Relaxed crystal structures

Ta6O5N2 (I4/mmm), relaxed in r2SCAN:
{"group": "I4/mmm", "cell": {"a": 5.998, "c": 8.617}, "sites": [["Ta", "4e", 0, 0, 0.2264], ["Ta", "8h", 0.2303, 0.2303, 0], ["N", "4c", 0, 0.5, 0], ["O", "8f", 0.25, 0.25, 0.25], ["O", "2b", 0, 0, 0.5]]}

MgBe2Ta6O11 (P-3m1), relaxed in r2SCAN:
{"group": "P-3m1", "cell": {"a": 5.883, "c": 7.177}, "sites": [["Ta", "6i", 0.8447, 0.1553, 0.1621], ["Be", "2d", "1/3", "2/3", 0.4269], ["Mg", "1b", 0, 0, 0.5], ["O", "3e", 0.5, 0, 0], ["O", "6i", 0.1721, 0.8279, 0.3365], ["O", "2d", "1/3", "2/3", 0.6576]]}

Ta6Si2O9N2 (P-3m1), relaxed in PBEsol:
{"group": "P-3m1", "cell": {"a": 5.953, "c": 7.01}, "sites": [["Ta", "6i", 0.8442, 0.1558, 0.1658], ["Si", "2d", "1/3", "2/3", 0.4202], ["O", "3e", 0.5, 0, 0], ["O", "6i", 0.1836, 0.8164, 0.3269], ["N", "2d", "1/3", "2/3", 0.66]]}

Ta6Si2O9N2 (P-3m1), relaxed in r2SCAN:
{"group": "P-3m1", "cell": {"a": 5.983, "c": 6.975}, "sites": [["Ta", "6i", 0.8451, 0.1549, 0.1664], ["Si", "2d", "1/3", "2/3", 0.4205], ["O", "3e", 0.5, 0, 0], ["O", "6i", 0.1846, 0.8154, 0.3287], ["N", "2d", "1/3", "2/3", 0.6606]]}
